Relaxed structures from a DFT study of these cases:
- interstitial Nb in Al3Nb (I4/mmm)
- Al vacancy in Al3Nb (I4/mmm)
- Nb on Al's site in Al3Nb (I4/mmm)
- interstitial Al in Al3Nb (I4/mmm)
- Nb vacancy in Al3Nb (I4/mmm)
- Al on Nb's site in Al3Nb (I4/mmm)

They can include metastable forms and reference structures, such as a clean host or a free molecule. Learned potentials proposed many of the starting structures, and made any amorphous part.

A periodic cell (Al192Nb65), relaxed in r2SCAN:
257
Lattice="0 0 -17.1583 0 -15.3384 8.5792 -15.3384 0 8.5792" pbc="T T T"
Al -1.898 -0.019 -15.017
Nb -1.907 -5.745 -12.875
Nb -1.91 -1.921 -12.871
Al -3.827 -0.015 -12.866
Al -1.89 -7.637 -10.734
Al -3.785 -5.708 -10.727
Al -5.752 -3.83 -10.724
Al -1.898 -3.819 -10.726
Al -7.674 -1.921 -10.725
Al -3.83 -1.921 -10.725
Al -9.594 -0.008 -10.725
Al -5.752 -0.015 -10.721
Al -1.91 -0.008 -10.725
Nb -0.002 -11.509 -8.588
Al -1.907 -9.579 -8.604
Nb -7.616 -7.708 -8.567
Nb -3.888 -7.708 -8.567
Nb 0.001 -7.666 -8.584
Al -1.919 -5.756 -8.582
Al -5.752 -5.726 -8.567
Nb -7.676 -3.831 -8.578
Nb -3.828 -3.831 -8.578
Al -9.593 -1.918 -8.584
Al -5.752 -1.919 -8.578
Al -1.91 -1.918 -8.584
Nb -11.509 -0.005 -8.585
Nb -7.671 -0.005 -8.583
Nb -3.833 -0.005 -8.583
Al -5.752 -9.585 -7.37
Al -3.796 -13.474 -6.433
Al -1.888 -11.551 -6.438
Al -0.001 -9.588 -6.439
Al -9.63 -7.62 -6.43
Al -1.874 -7.62 -6.43
Al -11.522 -5.737 -6.437
Al -7.717 -5.712 -6.425
Al -3.787 -5.712 -6.425
Al -13.425 -3.832 -6.439
Al -9.607 -3.822 -6.436
Al -5.752 -3.829 -6.429
Al -1.897 -3.822 -6.436
Al -15.332 -1.924 -6.439
Al -11.515 -1.92 -6.441
Al -7.678 -1.926 -6.438
Al -3.825 -1.926 -6.438
Al -13.423 -0.009 -6.442
Al -9.601 -0.015 -6.446
Al -5.752 -0.021 -6.448
Al -1.903 -0.015 -6.446
Al -5.752 -11.748 -6.313
Al -7.908 -9.57 -6.307
Al -3.596 -9.57 -6.307
Al -5.752 -7.427 -6.311
Nb -5.752 -13.446 -4.272
Nb -1.909 -13.432 -4.29
Nb -9.607 -9.588 -4.269
Nb -5.752 -9.585 -4.332
Nb -1.897 -9.588 -4.269
Al -11.514 -7.663 -4.283
Nb -13.422 -5.75 -4.293
Nb -9.598 -5.744 -4.285
Nb -5.752 -5.729 -4.262
Nb -1.906 -5.744 -4.285
Al -15.333 -3.833 -4.297
Al -11.514 -3.836 -4.288
Al -7.679 -3.826 -4.278
Al -3.825 -3.826 -4.278
Nb -13.424 -1.922 -4.294
Nb -9.601 -1.927 -4.293
Nb -5.752 -1.917 -4.284
Nb -1.903 -1.927 -4.293
Al -15.334 -0.008 -4.29
Al -11.516 -0.011 -4.3
Al -7.7 -0.035 -4.304
Al -3.804 -0.035 -4.304
Al -7.685 -11.523 -4.243
Al -3.819 -11.523 -4.243
Al -7.687 -7.649 -4.234
Al -3.817 -7.649 -4.234
Al -13.424 -11.51 -2.152
Al -15.33 -9.586 -2.156
Al -11.511 -13.429 -2.149
Al -7.677 -13.435 -2.139
Al -3.827 -13.435 -2.139
Al -9.598 -11.513 -2.138
Al -5.752 -11.509 -2.144
Al -1.906 -11.513 -2.138
Al -11.516 -9.589 -2.142
Al -7.673 -9.589 -2.141
Al -3.831 -9.589 -2.141
Al -13.422 -7.667 -2.148
Al -9.598 -7.664 -2.134
Al -5.752 -7.668 -2.138
Al -1.906 -7.664 -2.134
Al -15.327 -5.742 -2.148
Al -11.511 -5.749 -2.144
Al -7.676 -5.743 -2.132
Al -3.828 -5.743 -2.132
Al -13.422 -3.835 -2.147
Al -9.596 -3.833 -2.143
Al -5.752 -3.825 -2.134
Al -1.908 -3.833 -2.143
Al -15.331 -1.917 -2.148
Al -11.515 -1.927 -2.147
Al -7.678 -1.921 -2.142
Al -3.826 -1.921 -2.142
Al -13.424 -0.008 -2.149
Al -9.613 -0.026 -2.15
Al -5.752 -0.002 -2.131
Al -1.891 -0.026 -2.15
Al -13.423 -13.427 -0.007
Al -9.595 -13.428 -0.008
Al -5.752 -13.427 -0.009
Al -1.909 -13.428 -0.008
Nb -11.512 -11.507 -0.009
Nb -7.673 -11.506 -0.011
Nb -3.831 -11.506 -0.011
Al -13.425 -9.589 -0.007
Al -9.595 -9.589 -0.006
Al -5.752 -9.592 -0.004
Al -1.909 -9.589 -0.006
Nb -11.508 -7.67 -0.004
Nb -7.667 -7.674 0.001
Nb -3.837 -7.674 0.001
Al -13.42 -5.751 -0.004
Al -9.591 -5.752 -0.001
Al -1.913 -5.752 -0.001
Al -5.752 -5.749 0.001
Nb -15.337 -3.837 -0.003
Nb -11.507 -3.837 -0.002
Nb -7.672 -3.837 0
Nb -3.832 -3.837 0
Al -13.421 -1.921 -0.004
Al -9.594 -1.925 -0.001
Al -5.752 -1.924 0.008
Al -1.91 -1.925 -0.001
Nb -15.333 -0.005 -0.006
Nb -11.505 -0.004 -0.005
Nb -7.679 -0.019 0.006
Nb -3.825 -0.019 0.006
Nb 0.001 -0.004 -0.005
Al -15.325 -13.44 2.139
Al -11.516 -13.432 2.133
Al -7.69 -13.431 2.118
Al -3.813 -13.431 2.118
Al -13.428 -11.509 2.136
Al -9.606 -11.513 2.124
Al -5.752 -11.516 2.11
Al -1.898 -11.513 2.124
Al -11.518 -9.587 2.131
Al -7.681 -9.594 2.128
Al -3.823 -9.594 2.128
Al -13.425 -7.668 2.14
Al -9.598 -7.663 2.13
Al -5.752 -7.66 2.136
Al -1.905 -7.663 2.13
Al -15.32 -5.737 2.142
Al -11.511 -5.749 2.138
Al -7.679 -5.743 2.133
Al -3.825 -5.743 2.133
Al -13.417 -3.832 2.14
Al -9.594 -3.833 2.14
Al -5.752 -3.828 2.139
Al -1.91 -3.833 2.14
Al -15.327 -1.92 2.138
Al -11.51 -1.924 2.14
Al -7.674 -1.921 2.144
Al -3.83 -1.921 2.144
Al -13.42 -0.009 2.138
Al -9.606 -0.019 2.142
Al -5.752 -0.007 2.138
Nb -5.752 -13.491 4.249
Al -7.695 -11.531 4.214
Al -3.809 -11.531 4.214
Nb -13.425 -13.43 4.282
Nb -9.613 -13.444 4.266
Nb -1.89 -13.444 4.266
Al -15.33 -11.514 4.292
Al -11.522 -11.513 4.267
Nb -13.425 -9.588 4.283
Nb -9.615 -9.582 4.257
Nb -5.752 -9.575 4.331
Nb -1.888 -9.582 4.257
Al -15.328 -7.663 4.296
Al -11.516 -7.664 4.277
Al -7.695 -7.644 4.25
Al -3.808 -7.644 4.25
Nb -13.42 -5.75 4.286
Nb -9.597 -5.745 4.284
Nb -5.752 -5.732 4.27
Al -15.329 -3.836 4.291
Al -11.509 -3.833 4.283
Al -7.679 -3.825 4.28
Al -3.825 -3.825 4.28
Nb -13.419 -1.922 4.285
Nb -9.593 -1.921 4.287
Nb -5.752 -1.923 4.292
Al -15.326 -0.011 4.279
Al -11.508 -0.008 4.289
Al -7.677 -0.015 4.292
Nb -5.752 -11.672 6.236
Al -7.861 -9.603 6.305
Al -3.643 -9.603 6.305
Al -5.752 -7.418 6.334
Al -7.747 -13.487 6.424
Al -3.757 -13.487 6.424
Al -15.331 -13.429 6.43
Al -11.519 -13.441 6.426
Al -13.418 -11.51 6.427
Al -9.626 -11.543 6.399
Al -1.878 -11.543 6.399
Al -15.327 -9.589 6.437
Al -11.512 -9.586 6.423
Al -13.42 -7.667 6.431
Al -9.614 -7.637 6.425
Al -15.331 -5.749 6.435
Al -11.515 -5.742 6.432
Al -7.719 -5.708 6.431
Al -13.42 -3.835 6.433
Al -9.606 -3.819 6.432
Al -15.327 -1.927 6.432
Al -11.511 -1.917 6.432
Al -13.419 -0.008 6.43
Al -5.752 -9.537 7.493
Al -5.752 -13.429 8.5
Al -13.419 -13.427 8.572
Al -9.58 -13.422 8.57
Al -1.924 -13.422 8.57
Nb -15.33 -11.507 8.57
Nb -11.501 -11.509 8.57
Nb -7.615 -11.443 8.57
Nb -3.889 -11.443 8.57
Al -13.417 -9.589 8.572
Al -9.597 -9.579 8.554
Nb -15.334 -7.67 8.575
Nb -11.505 -7.666 8.574
Al -13.422 -5.751 8.576
Al -9.584 -5.756 8.576
Nb -15.335 -3.837 8.577
Nb -11.506 -3.837 8.576
Al -13.422 -1.921 8.575
Al -7.708 -13.474 10.726
Al -15.326 -13.432 10.712
Al -11.517 -13.44 10.719
Al -9.616 -11.551 10.72
Al -13.414 -11.509 10.716
Al -15.324 -9.587 10.71
Al -11.502 -9.588 10.719
Al -13.417 -7.668 10.719
Al -15.331 -5.749 10.717
Al -15.321 -11.513 12.846
Nb -13.417 -13.43 12.861
Nb -9.595 -13.432 12.868
Al -11.512 -11.514 12.871
Nb -13.417 -9.588 12.862
Al -15.326 -7.664 12.856
Al -15.323 -13.441 15.005

A periodic cell (Al191Nb64), relaxed in r2SCAN:
255
Lattice="0 0 -17.1583 0 -15.3384 8.5792 -15.3384 0 8.5792" pbc="T T T"
Al -0.005 -1.913 -15.022
Al -0.001 -7.671 -12.863
Al -0.001 -3.833 -12.875
Nb -1.917 -1.92 -12.867
Al -0.005 -9.591 -10.715
Al -1.917 -7.672 -10.721
Al -3.833 -5.751 -10.723
Al -0.002 -5.751 -10.723
Al -5.75 -3.832 -10.725
Al -1.917 -3.831 -10.725
Al -7.667 -1.915 -10.725
Al -3.832 -1.912 -10.73
Al -0.002 -1.912 -10.73
Al -1.917 -9.622 -8.579
Nb -3.831 -7.664 -8.579
Nb -0.003 -7.664 -8.579
Al -5.75 -5.752 -8.579
Al -1.917 -5.752 -8.579
Nb -7.669 -3.834 -8.579
Nb -3.835 -3.833 -8.579
Nb 0 -3.833 -8.579
Al -9.587 -1.916 -8.579
Al -5.749 -1.914 -8.579
Al -1.917 -1.915 -8.579
Nb -7.667 0 -8.579
Nb -3.833 0.002 -8.579
Nb -0.002 0.002 -8.579
Al -1.917 -15.31 -6.501
Al -3.806 -13.421 -6.501
Al -0.028 -13.421 -6.501
Al -1.917 -11.532 -6.501
Al -5.747 -11.509 -6.443
Al -7.668 -9.589 -6.435
Al -3.829 -9.591 -6.443
Al -0.005 -9.591 -6.443
Al -9.586 -7.67 -6.435
Al -5.749 -7.671 -6.435
Al -1.917 -7.672 -6.438
Al -11.505 -5.752 -6.435
Al -7.668 -5.752 -6.435
Al -3.833 -5.751 -6.435
Al -0.002 -5.751 -6.435
Al -13.424 -3.833 -6.435
Al -9.587 -3.834 -6.435
Al -5.75 -3.832 -6.434
Al -1.917 -3.831 -6.433
Al -11.505 -1.915 -6.435
Al -7.667 -1.915 -6.434
Al -3.832 -1.912 -6.429
Al -0.002 -1.912 -6.429
Al -3.829 -15.333 -4.332
Al -0.005 -15.333 -4.332
Nb -5.755 -13.421 -4.288
Nb -1.917 -13.421 -4.308
Al -11.506 -11.504 -4.284
Al -7.667 -11.504 -4.295
Al -3.829 -11.509 -4.332
Al -0.005 -11.509 -4.332
Nb -9.586 -9.586 -4.29
Nb -5.753 -9.585 -4.289
Nb -1.917 -9.583 -4.288
Al -11.504 -7.67 -4.289
Al -7.669 -7.67 -4.29
Al -3.834 -7.671 -4.295
Al -0.001 -7.671 -4.295
Nb -13.421 -5.752 -4.29
Nb -9.586 -5.752 -4.29
Nb -5.752 -5.752 -4.29
Nb -1.917 -5.752 -4.29
Al -11.504 -3.834 -4.29
Al -7.669 -3.834 -4.289
Al -3.834 -3.833 -4.284
Al -0.001 -3.833 -4.284
Nb -13.42 -1.918 -4.289
Nb -9.586 -1.918 -4.29
Nb -5.753 -1.918 -4.29
Nb -1.917 -1.92 -4.291
Al -11.506 0.001 -4.295
Al -7.667 0.001 -4.284
Al -5.747 -15.336 -2.15
Al -1.917 -15.336 -2.155
Al -3.832 -13.421 -2.155
Al -0.002 -13.421 -2.155
Al -5.747 -11.506 -2.15
Al -1.917 -11.506 -2.155
Al -3.832 -9.591 -2.15
Al -0.002 -9.591 -2.15
Al -9.586 -15.337 -2.144
Al -11.507 -13.421 -2.141
Al -7.666 -13.421 -2.146
Al -13.426 -11.509 -2.136
Al -9.586 -11.505 -2.144
Al -11.505 -9.589 -2.144
Al -7.667 -9.589 -2.145
Al -13.424 -7.671 -2.144
Al -9.587 -7.67 -2.145
Al -5.75 -7.671 -2.145
Al -1.917 -7.673 -2.146
Al -11.505 -5.752 -2.145
Al -7.668 -5.752 -2.145
Al -3.833 -5.753 -2.144
Al -0.002 -5.753 -2.144
Al -13.423 -3.832 -2.145
Al -9.586 -3.834 -2.145
Al -5.749 -3.833 -2.144
Al -1.917 -3.832 -2.141
Al -11.506 -1.915 -2.145
Al -7.668 -1.915 -2.144
Al -3.829 -1.913 -2.136
Al -0.005 -1.913 -2.136
Nb -11.499 -15.335 0
Al -13.457 -13.421 0
Al -9.587 -13.421 0
Al -5.749 -13.421 0
Al -1.917 -13.421 0
Nb -15.306 -11.472 0
Nb -11.499 -11.507 0
Nb -7.667 -11.504 0
Nb -3.833 -11.505 0
Nb -0.002 -11.505 0
Al -13.423 -9.589 0
Al -9.587 -9.588 0
Al -5.749 -9.589 0
Al -1.917 -9.589 0
Nb -11.502 -7.668 0
Nb -7.669 -7.67 0
Nb -3.835 -7.671 0
Nb 0 -7.671 0
Al -13.423 -5.752 0
Al -9.586 -5.752 0
Al -5.75 -5.752 0
Al -1.917 -5.752 0
Nb -11.504 -3.834 0
Nb -7.671 -3.836 0
Nb -3.831 -3.84 0
Nb -0.003 -3.84 0
Al -13.424 -1.914 0
Al -9.586 -1.916 0
Al -5.75 -1.915 0
Al -1.917 -1.882 0
Nb -11.506 0 0
Nb -3.867 -0.032 0
Al -13.426 -15.333 2.136
Al -9.586 -15.337 2.144
Al -11.507 -13.421 2.141
Al -7.666 -13.421 2.146
Al -13.426 -11.509 2.136
Al -9.586 -11.505 2.144
Al -11.505 -9.589 2.144
Al -7.667 -9.589 2.145
Al -13.424 -7.671 2.144
Al -9.587 -7.67 2.145
Al -5.75 -7.671 2.145
Al -1.917 -7.673 2.146
Al -11.505 -5.752 2.145
Al -7.668 -5.752 2.145
Al -3.833 -5.753 2.144
Al -0.002 -5.753 2.144
Al -13.423 -3.832 2.145
Al -9.586 -3.834 2.145
Al -5.749 -3.833 2.144
Al -1.917 -3.832 2.141
Al -11.506 -1.915 2.145
Al -7.668 -1.915 2.144
Al -3.829 -1.913 2.136
Al -5.747 -15.336 2.15
Al -1.917 -15.336 2.155
Al -3.832 -13.421 2.155
Al -0.002 -13.421 2.155
Al -5.747 -11.506 2.15
Al -1.917 -11.506 2.155
Al -3.832 -9.591 2.15
Al -0.002 -9.591 2.15
Al -3.829 -15.333 4.332
Al -0.005 -15.333 4.332
Nb -13.418 -13.421 4.291
Nb -9.586 -13.421 4.29
Nb -5.755 -13.421 4.288
Nb -1.917 -13.421 4.308
Al -11.506 -11.504 4.284
Al -7.667 -11.504 4.295
Al -3.829 -11.509 4.332
Al -0.005 -11.509 4.332
Nb -13.42 -9.585 4.29
Nb -9.586 -9.586 4.29
Nb -5.753 -9.585 4.289
Nb -1.917 -9.583 4.288
Al -11.504 -7.67 4.289
Al -7.669 -7.67 4.29
Al -3.834 -7.671 4.295
Nb -13.421 -5.752 4.29
Nb -9.586 -5.752 4.29
Nb -5.752 -5.752 4.29
Nb -1.917 -5.752 4.29
Al -11.504 -3.834 4.29
Al -7.669 -3.834 4.289
Al -3.834 -3.833 4.284
Nb -13.42 -1.918 4.289
Nb -9.586 -1.918 4.29
Nb -5.753 -1.918 4.29
Al -11.506 0.001 4.295
Al -7.667 0.001 4.284
Al -13.426 -15.336 6.429
Al -9.587 -15.337 6.435
Al -5.747 -15.333 6.443
Al -11.507 -13.421 6.433
Al -7.666 -13.421 6.438
Al -13.426 -11.506 6.429
Al -9.587 -11.505 6.435
Al -5.747 -11.509 6.443
Al -11.506 -9.589 6.434
Al -7.668 -9.589 6.435
Al -3.829 -9.591 6.443
Al -13.423 -7.671 6.434
Al -9.586 -7.67 6.435
Al -5.749 -7.671 6.435
Al -11.505 -5.752 6.435
Al -7.668 -5.752 6.435
Al -13.424 -3.833 6.435
Al -9.587 -3.834 6.435
Al -11.505 -1.915 6.435
Al -1.917 -15.31 6.501
Al -3.806 -13.421 6.501
Al -0.028 -13.421 6.501
Al -1.917 -11.532 6.501
Nb -7.674 -15.335 8.579
Al -13.424 -13.421 8.579
Al -9.586 -13.421 8.579
Al -5.716 -13.421 8.579
Nb -11.506 -11.504 8.579
Nb -7.674 -11.507 8.579
Nb -3.867 -11.472 8.579
Al -13.424 -9.589 8.579
Al -9.586 -9.588 8.579
Al -5.75 -9.589 8.579
Nb -11.504 -7.67 8.579
Nb -7.671 -7.668 8.579
Al -13.423 -5.752 8.579
Al -9.586 -5.752 8.579
Nb -11.502 -3.836 8.579
Al -13.423 -1.915 8.579
Nb -15.306 -0.032 8.579
Al -13.426 -15.336 10.73
Al -9.587 -15.337 10.723
Al -5.747 -15.333 10.715
Al -11.507 -13.421 10.725
Al -7.666 -13.421 10.721
Al -13.426 -11.506 10.73
Al -9.587 -11.505 10.723
Al -11.506 -9.589 10.725
Al -13.423 -7.671 10.725
Nb -13.418 -13.421 12.867
Nb -9.586 -13.421 12.869
Nb -13.42 -9.585 12.868
Al -13.426 -15.333 15.022

A periodic cell (Al191Nb64), relaxed in r2SCAN:
255
Lattice="0 0 -17.1583 0 -15.3384 8.5792 -15.3384 0 8.5792" pbc="T T T"
Nb 0 -0.045 -17.103
Al 0 -1.917 -15.013
Al 0 -3.836 -12.873
Nb -1.92 -1.923 -12.863
Al -3.833 0.001 -12.875
Al 0 0 -12.875
Al 0 -9.614 -10.722
Al -1.912 -7.676 -10.726
Al -3.832 -5.755 -10.724
Al 0 -5.754 -10.724
Al -5.752 -3.835 -10.724
Al -1.917 -3.834 -10.724
Al -7.672 -1.915 -10.724
Al -3.834 -1.917 -10.724
Al 0 -1.917 -10.724
Al -5.752 0.001 -10.724
Al -1.917 0 -10.724
Nb -3.827 -11.512 -8.573
Al -1.918 -9.588 -8.591
Nb -3.833 -7.669 -8.579
Nb 0 -7.664 -8.579
Al -5.751 -5.753 -8.581
Al -1.917 -5.752 -8.579
Nb -7.672 -3.834 -8.58
Nb -3.836 -3.835 -8.579
Nb 0 -3.836 -8.581
Al -9.596 -1.912 -8.586
Al -5.754 -1.917 -8.579
Al -1.917 -1.916 -8.573
Nb -7.672 0 -8.579
Nb -3.84 -0.003 -8.585
Nb 0 -0.003 -8.589
Nb 0 -11.459 -8.523
Al -1.91 -15.336 -6.436
Al -3.821 -13.421 -6.441
Al 0 -13.421 -6.44
Al -5.745 -11.508 -6.436
Al -1.91 -11.506 -6.436
Al -7.666 -9.589 -6.435
Al -3.83 -9.589 -6.435
Al 0 -9.587 -6.433
Al -9.588 -7.672 -6.433
Al -5.749 -7.67 -6.435
Al -1.916 -7.669 -6.435
Al -11.506 -5.755 -6.434
Al -7.669 -5.752 -6.434
Al -3.832 -5.749 -6.434
Al 0 -5.749 -6.434
Al -13.422 -3.835 -6.435
Al -9.589 -3.833 -6.435
Al -5.751 -3.832 -6.433
Al -1.913 -3.828 -6.433
Al -11.508 -1.915 -6.435
Al -7.672 -1.915 -6.435
Al -3.832 -1.913 -6.433
Al 0 -1.903 -6.428
Al -5.752 0.001 -6.434
Nb -9.582 -13.421 -4.29
Nb -5.753 -13.421 -4.288
Nb -1.92 -13.421 -4.28
Al -11.505 -11.503 -4.278
Al -7.669 -11.504 -4.289
Al -3.833 -11.505 -4.296
Al 0 -11.504 -4.296
Nb -9.586 -9.588 -4.289
Nb -5.752 -9.585 -4.29
Nb -1.92 -9.581 -4.284
Al -11.509 -7.679 -4.283
Al -7.67 -7.67 -4.288
Al -3.835 -7.667 -4.29
Al 0 -7.668 -4.293
Nb -13.421 -5.755 -4.289
Nb -9.588 -5.754 -4.289
Nb -5.751 -5.749 -4.289
Nb -1.917 -5.749 -4.289
Al -11.504 -3.837 -4.29
Al -7.668 -3.834 -4.288
Al -3.829 -3.825 -4.283
Al 0 -3.825 -4.285
Nb -13.418 -1.923 -4.284
Nb -9.586 -1.918 -4.29
Nb -5.752 -1.916 -4.289
Nb -1.909 -1.91 -4.296
Al -11.505 0.001 -4.296
Al -7.669 0 -4.289
Al -3.833 -0.001 -4.278
Al -9.594 -15.333 -2.143
Al -11.531 -13.421 -2.147
Al -7.671 -13.421 -2.145
Al -3.834 -13.421 -2.145
Al 0 -13.421 -2.145
Al -13.534 -11.617 -2.145
Al -9.594 -11.509 -2.143
Al -5.752 -11.504 -2.145
Al -1.917 -11.504 -2.145
Al -11.545 -9.628 -2.145
Al -7.672 -9.589 -2.145
Al -3.834 -9.587 -2.145
Al 0 -9.587 -2.144
Al -13.426 -7.676 -2.147
Al -9.6 -7.682 -2.145
Al -5.752 -7.669 -2.145
Al -1.917 -7.669 -2.145
Al -11.506 -5.755 -2.145
Al -7.669 -5.752 -2.145
Al -3.832 -5.749 -2.145
Al 0 -5.75 -2.145
Al -13.422 -3.834 -2.145
Al -9.586 -3.835 -2.145
Al -5.739 -3.821 -2.145
Al -1.912 -3.827 -2.147
Al -11.504 -1.917 -2.145
Al -7.666 -1.915 -2.145
Al -3.793 -1.876 -2.145
Al 0 -1.89 -2.142
Al -13.421 0 -2.145
Al -9.587 0.001 -2.145
Al -13.489 -13.421 -0.059
Nb -11.511 -15.33 0.006
Al -9.596 -13.421 -0.004
Al -5.753 -13.421 0.004
Al -1.917 -13.421 0.006
Nb -11.511 -11.512 0.006
Nb -7.672 -11.504 0
Nb -3.84 -11.501 -0.006
Nb 0 -11.501 -0.009
Al -13.42 -9.588 -0.012
Al -9.596 -9.592 -0.007
Al -5.754 -9.586 0
Al -1.917 -9.588 0.006
Nb -11.505 -7.669 0
Nb -7.672 -7.67 0
Nb -3.836 -7.669 0
Nb 0 -7.668 -0.002
Al -13.422 -5.752 0
Al -9.587 -5.753 -0.002
Al -5.751 -5.751 -0.002
Al -1.917 -5.752 0
Nb -11.503 -3.835 0
Nb -7.667 -3.834 0
Nb -3.833 -3.835 0
Nb 0 -3.839 0
Al -13.422 -1.916 0.006
Al -9.584 -1.917 0
Al -5.742 -1.912 -0.007
Al -1.918 -1.916 -0.012
Nb -11.498 -0.003 -0.006
Nb -7.666 0 0
Al -13.429 -15.336 2.143
Al -9.593 -15.334 2.144
Al -1.915 -15.331 2.147
Al -11.518 -13.421 2.138
Al -7.672 -13.421 2.145
Al -3.834 -13.421 2.144
Al -13.429 -11.506 2.143
Al -9.593 -11.508 2.144
Al -5.752 -11.505 2.145
Al -1.915 -11.511 2.147
Al -11.508 -9.589 2.144
Al -7.672 -9.589 2.144
Al -3.832 -9.591 2.146
Al -13.422 -7.669 2.145
Al -9.589 -7.67 2.144
Al -5.751 -7.672 2.146
Al -1.913 -7.676 2.146
Al -7.669 -5.752 2.145
Al -3.832 -5.755 2.146
Al 0 -5.755 2.145
Al -11.506 -5.749 2.146
Al -13.425 -3.828 2.146
Al -9.588 -3.832 2.146
Al -5.749 -3.833 2.144
Al -1.916 -3.835 2.145
Al -11.506 -1.913 2.146
Al -7.666 -1.915 2.144
Al -3.83 -1.915 2.144
Al -9.586 0.001 2.145
Al 0 -13.421 2.15
Al 0 -9.601 2.151
Nb -1.962 -13.421 4.234
Al 0 -15.271 4.349
Nb -13.419 -13.421 4.299
Nb -9.585 -13.421 4.292
Nb -5.757 -13.421 4.29
Al 0 -11.571 4.349
Al -11.505 -11.505 4.283
Al -7.669 -11.504 4.29
Al -3.833 -11.503 4.301
Nb -13.418 -9.581 4.295
Nb -9.586 -9.585 4.29
Nb -5.752 -9.588 4.29
Nb -1.909 -9.594 4.284
Al -11.504 -7.667 4.289
Al -7.668 -7.67 4.292
Al -3.829 -7.679 4.296
Al 0 -7.679 4.294
Nb -5.751 -5.754 4.29
Nb -1.917 -5.755 4.29
Nb -13.421 -5.749 4.29
Nb -9.588 -5.749 4.29
Al -11.509 -3.825 4.296
Al -7.67 -3.834 4.292
Al -3.835 -3.837 4.289
Nb -13.429 -1.91 4.284
Nb -9.586 -1.916 4.29
Nb -5.752 -1.918 4.29
Al -11.505 -0.001 4.301
Al -7.669 0 4.29
Al -5.745 -15.333 6.436
Al -1.804 -15.225 6.434
Al -11.505 -13.421 6.434
Al -7.667 -13.421 6.435
Al -3.807 -13.421 6.432
Al -1.804 -11.617 6.434
Al -13.421 -11.504 6.434
Al -9.587 -11.504 6.435
Al -5.745 -11.509 6.436
Al -11.504 -9.587 6.434
Al -7.666 -9.589 6.434
Al -3.793 -9.628 6.434
Al -13.422 -7.669 6.434
Al -9.586 -7.669 6.434
Al -5.739 -7.682 6.434
Al -7.669 -5.752 6.434
Al -11.506 -5.749 6.434
Al -13.426 -3.827 6.432
Al -9.6 -3.821 6.434
Al -11.545 -1.876 6.434
Al -1.85 -13.421 8.52
Nb -3.827 -15.33 8.585
Al -13.421 -13.421 8.585
Al -9.585 -13.421 8.583
Al -5.743 -13.421 8.575
Nb -11.498 -11.501 8.573
Nb -7.666 -11.504 8.579
Al -13.422 -9.588 8.585
Al -9.584 -9.586 8.579
Al -5.742 -9.592 8.572
Nb -11.503 -7.669 8.579
Nb -7.667 -7.67 8.579
Al -13.422 -5.752 8.579
Al -9.587 -5.751 8.577
Nb -11.505 -3.835 8.579
Al -13.42 -1.916 8.568
Al -13.424 -15.331 10.726
Al -5.745 -15.334 10.723
Al -11.504 -13.421 10.723
Al -7.666 -13.421 10.724
Al -13.424 -11.511 10.726
Al -9.586 -11.505 10.724
Al -11.506 -9.591 10.725
Al -13.425 -7.676 10.725
Nb -13.376 -13.421 12.813
Nb -13.429 -9.594 12.863
Al -13.534 -15.225 15.014
